Relaxed structures: Pm-3m SrMg(100) on P63/mmc Ru(10-10)

5 cells of SrMg(100) on 8 of Ru(10-10), with [010] along [0001]; the film is strained by +3.3% and +2.1% in the plane and −3.0% along its normal. The learned potential PET-MAD placed the film on the substrate, for up to three pairs of terminations. DFT then relaxed up to 6 Å on each side of the interface, with the rest of the substrate held and the rest of the film rigid, and the same atoms of each slab alone.

The interface (15 Mg, 80 Ru and 15 Sr atoms), relaxed in r2SCAN+rVV10:
110
Lattice="0 4.2669 0 -21.5933 0 0 0 0 34.56" pbc="T T F"
Ru -18.893 3.196 6.728
Ru -16.194 3.196 6.728
Ru -13.495 3.196 6.728
Ru -10.796 3.196 6.728
Ru -8.097 3.196 6.728
Ru -5.397 3.196 6.728
Ru -2.698 3.196 6.728
Ru 0.001 3.196 6.728
Ru -20.242 1.063 7.389
Ru -17.543 1.063 7.389
Ru -14.843 1.063 7.389
Ru -12.144 1.063 7.389
Ru -9.445 1.063 7.389
Ru -6.746 1.063 7.389
Ru -4.047 1.063 7.389
Ru -1.348 1.063 7.389
Ru -20.244 3.199 8.913
Ru -17.545 3.199 8.913
Ru -14.846 3.199 8.913
Ru -12.147 3.199 8.913
Ru -9.448 3.199 8.913
Ru -6.749 3.199 8.913
Ru -4.05 3.199 8.913
Ru -1.35 3.199 8.913
Ru -18.894 1.065 9.683
Ru -16.195 1.065 9.683
Ru -13.496 1.065 9.683
Ru -10.797 1.065 9.683
Ru -8.098 1.065 9.683
Ru -5.399 1.065 9.683
Ru -2.699 1.065 9.683
Ru 0 1.065 9.683
Ru -18.895 3.2 11.267
Ru -16.196 3.2 11.267
Ru -13.497 3.2 11.267
Ru -10.797 3.2 11.267
Ru -8.098 3.2 11.267
Ru -5.399 3.2 11.267
Ru -2.7 3.2 11.267
Ru -0.001 3.2 11.267
Ru -20.244 1.066 12.023
Ru -17.545 1.066 12.036
Ru -14.847 1.066 12.026
Ru -12.145 1.066 12.028
Ru -9.448 1.066 12.035
Ru -6.748 1.066 12.023
Ru -4.047 1.066 12.034
Ru -1.352 1.066 12.032
Ru -20.239 3.199 13.588
Ru -17.542 3.199 13.638
Ru -14.859 3.199 13.602
Ru -12.134 3.199 13.607
Ru -9.453 3.199 13.635
Ru -6.752 3.199 13.586
Ru -4.039 3.199 13.625
Ru -1.362 3.199 13.62
Ru -13.495 1.066 14.342
Ru -18.887 1.066 14.37
Ru -16.197 1.066 14.379
Ru -10.796 1.066 14.382
Ru -8.106 1.066 14.366
Ru -5.391 1.066 14.358
Ru -2.7 1.066 14.388
Ru -0.008 1.066 14.354
Ru -21.582 3.2 15.809
Ru -13.499 3.2 15.796
Ru -5.414 3.2 15.816
Ru -18.919 3.2 15.868
Ru -16.183 3.2 15.94
Ru -8.075 3.2 15.852
Ru -10.807 3.199 15.953
Ru -2.699 3.199 15.973
Ru -20.257 1.066 16.644
Ru -14.81 1.065 16.642
Ru -12.183 1.066 16.645
Ru -6.742 1.066 16.645
Ru -17.546 1.065 16.661
Ru -9.442 1.065 16.663
Ru -4.073 1.065 16.665
Ru -1.322 1.065 16.663
Mg -17.868 3.198 18.293
Mg -13.434 3.198 18.312
Mg -8.993 3.198 18.294
Mg -4.863 3.198 18.301
Mg -0.423 3.198 18.304
Sr -15.673 1.064 19.729
Sr -11.196 1.064 19.714
Sr -2.647 1.064 19.696
Sr -19.918 1.064 19.888
Sr -6.944 1.064 19.901
Mg -13.432 3.197 21.681
Mg -0.524 3.197 21.743
Mg -17.743 3.197 21.767
Mg -9.128 3.197 21.764
Mg -4.752 3.197 21.751
Sr -19.913 1.063 23.808
Sr -15.594 1.063 23.808
Sr -11.275 1.063 23.808
Sr -6.957 1.063 23.808
Sr -2.638 1.063 23.808
Mg -17.751 3.2 25.795
Mg -13.432 3.2 25.795
Mg -9.114 3.2 25.795
Mg -4.795 3.2 25.795
Mg -0.476 3.2 25.795
Sr -19.913 1.071 27.831
Sr -15.594 1.071 27.831
Sr -11.275 1.071 27.831
Sr -6.957 1.071 27.831
Sr -2.638 1.071 27.831

The strained slab of Pm-3m SrMg(100) alone (15 Mg and 15 Sr atoms), relaxed in r2SCAN+rVV10:
30
Lattice="0 4.2669 0 -21.5933 0 0 0 0 23.04" pbc="T T F"
Mg -8.755 3.198 6.543
Mg -5.264 3.198 6.516
Mg -0.013 3.197 6.535
Mg -18.136 3.197 6.56
Mg -13.394 3.197 6.682
Sr -2.642 1.063 8.276
Sr -15.703 1.062 8.418
Sr -11.137 1.063 8.442
Sr -19.917 1.063 8.668
Sr -6.95 1.064 8.657
Mg -13.43 3.195 10.36
Mg -17.716 3.195 10.549
Mg -4.694 3.196 10.475
Mg -0.581 3.195 10.47
Mg -9.129 3.196 10.567
Sr -19.906 1.06 12.508
Sr -15.587 1.06 12.508
Sr -11.269 1.06 12.508
Sr -6.95 1.06 12.508
Sr -2.631 1.06 12.508
Mg -17.745 3.197 14.495
Mg -13.426 3.197 14.495
Mg -9.107 3.197 14.495
Mg -4.789 3.197 14.495
Mg -0.47 3.197 14.495
Sr -19.907 1.068 16.531
Sr -15.588 1.068 16.531
Sr -11.269 1.068 16.531
Sr -6.95 1.068 16.531
Sr -2.632 1.068 16.531

The interface (15 Mg, 80 Ru and 15 Sr atoms), relaxed in r2SCAN+rVV10:
110
Lattice="0 4.2669 0 -21.5933 0 0 0 0 35.84" pbc="T T F"
Ru -18.893 3.196 6.852
Ru -16.194 3.196 6.852
Ru -13.495 3.196 6.852
Ru -10.796 3.196 6.852
Ru -8.097 3.196 6.852
Ru -5.397 3.196 6.852
Ru -2.698 3.196 6.852
Ru 0.001 3.196 6.852
Ru -20.242 1.063 7.513
Ru -17.543 1.063 7.513
Ru -14.843 1.063 7.513
Ru -12.144 1.063 7.513
Ru -9.445 1.063 7.513
Ru -6.746 1.063 7.513
Ru -4.047 1.063 7.513
Ru -1.348 1.063 7.513
Ru -20.244 3.199 9.037
Ru -17.545 3.199 9.037
Ru -14.846 3.199 9.037
Ru -12.147 3.199 9.037
Ru -9.448 3.199 9.037
Ru -6.749 3.199 9.037
Ru -4.05 3.199 9.037
Ru -1.35 3.199 9.037
Ru -18.894 1.065 9.807
Ru -16.195 1.065 9.807
Ru -13.496 1.065 9.807
Ru -10.797 1.065 9.807
Ru -8.098 1.065 9.807
Ru -5.399 1.065 9.807
Ru -2.699 1.065 9.807
Ru 0 1.065 9.807
Ru -18.895 3.2 11.391
Ru -16.196 3.2 11.391
Ru -13.497 3.2 11.391
Ru -10.797 3.2 11.391
Ru -8.098 3.2 11.391
Ru -5.399 3.2 11.391
Ru -2.7 3.2 11.391
Ru -0.001 3.2 11.391
Ru -20.246 1.066 12.15
Ru -14.847 1.066 12.14
Ru -9.445 1.066 12.145
Ru -6.751 1.066 12.145
Ru -1.349 1.066 12.141
Ru -17.543 1.066 12.15
Ru -12.148 1.066 12.155
Ru -4.049 1.066 12.155
Ru -20.25 3.199 13.737
Ru -17.54 3.2 13.738
Ru -14.848 3.199 13.728
Ru -12.15 3.199 13.74
Ru -9.443 3.199 13.732
Ru -6.753 3.199 13.732
Ru -4.047 3.199 13.74
Ru -1.348 3.199 13.728
Ru -18.895 1.066 14.466
Ru -16.197 1.066 14.488
Ru -13.496 1.066 14.478
Ru -10.798 1.066 14.469
Ru -8.098 1.066 14.496
Ru -5.398 1.066 14.469
Ru -2.7 1.066 14.477
Ru 0 1.066 14.489
Ru -16.183 3.199 15.992
Ru -13.516 3.2 16.014
Ru -10.781 3.199 16.042
Ru -8.098 3.199 15.985
Ru -5.415 3.199 16.04
Ru -2.68 3.199 16.016
Ru -0.012 3.2 15.991
Ru -18.896 3.199 16.056
Ru -20.215 1.066 16.727
Ru -17.573 1.066 16.724
Ru -12.138 1.066 16.702
Ru -4.056 1.066 16.702
Ru -14.83 1.066 16.797
Ru -9.484 1.066 16.766
Ru -6.712 1.066 16.77
Ru -1.369 1.066 16.795
Sr -21.077 3.199 18.994
Sr -16.767 3.199 18.995
Sr -12.415 3.199 19.002
Sr -8.122 3.199 18.995
Sr -3.829 3.2 19.003
Mg -18.921 1.066 21.14
Mg -14.594 1.065 21.106
Mg -10.274 1.066 21.145
Mg -5.969 1.066 21.146
Mg -1.651 1.066 21.111
Sr -21.084 3.199 23.059
Sr -16.753 3.199 23.058
Sr -12.445 3.199 23.06
Sr -8.122 3.199 23.071
Sr -3.8 3.199 23.061
Mg -18.919 1.066 25.026
Mg -14.6 1.066 25.026
Mg -10.282 1.066 25.026
Mg -5.963 1.066 25.026
Mg -1.644 1.066 25.026
Sr -21.079 3.201 27.066
Sr -16.761 3.201 27.066
Sr -12.442 3.201 27.066
Sr -8.123 3.201 27.066
Sr -3.805 3.201 27.066
Mg -18.921 1.065 28.957
Mg -14.602 1.065 28.957
Mg -10.283 1.065 28.957
Mg -5.965 1.065 28.957
Mg -1.646 1.065 28.957

The strained slab of Pm-3m SrMg(100) alone (15 Mg and 15 Sr atoms), relaxed in r2SCAN+rVV10:
30
Lattice="0 4.2669 0 -21.5933 0 0 0 0 23.04" pbc="T T F"
Sr -21.079 3.204 6.543
Sr -16.761 3.206 6.542
Sr -12.44 3.204 6.542
Sr -8.123 3.206 6.549
Sr -3.806 3.204 6.542
Mg -18.919 1.067 8.572
Mg -14.595 1.066 8.574
Mg -10.286 1.067 8.576
Mg -5.957 1.066 8.579
Mg -1.646 1.067 8.575
Sr -21.077 3.198 10.564
Sr -16.759 3.199 10.562
Sr -12.441 3.199 10.565
Sr -8.122 3.199 10.565
Sr -3.801 3.199 10.566
Mg -18.918 1.064 12.568
Mg -14.599 1.064 12.568
Mg -10.281 1.064 12.568
Mg -5.962 1.064 12.568
Mg -1.643 1.064 12.568
Sr -21.078 3.199 14.607
Sr -16.76 3.199 14.607
Sr -12.441 3.199 14.607
Sr -8.123 3.199 14.607
Sr -3.804 3.199 14.607
Mg -18.92 1.063 16.498
Mg -14.601 1.063 16.498
Mg -10.282 1.063 16.498
Mg -5.964 1.063 16.498
Mg -1.645 1.063 16.498
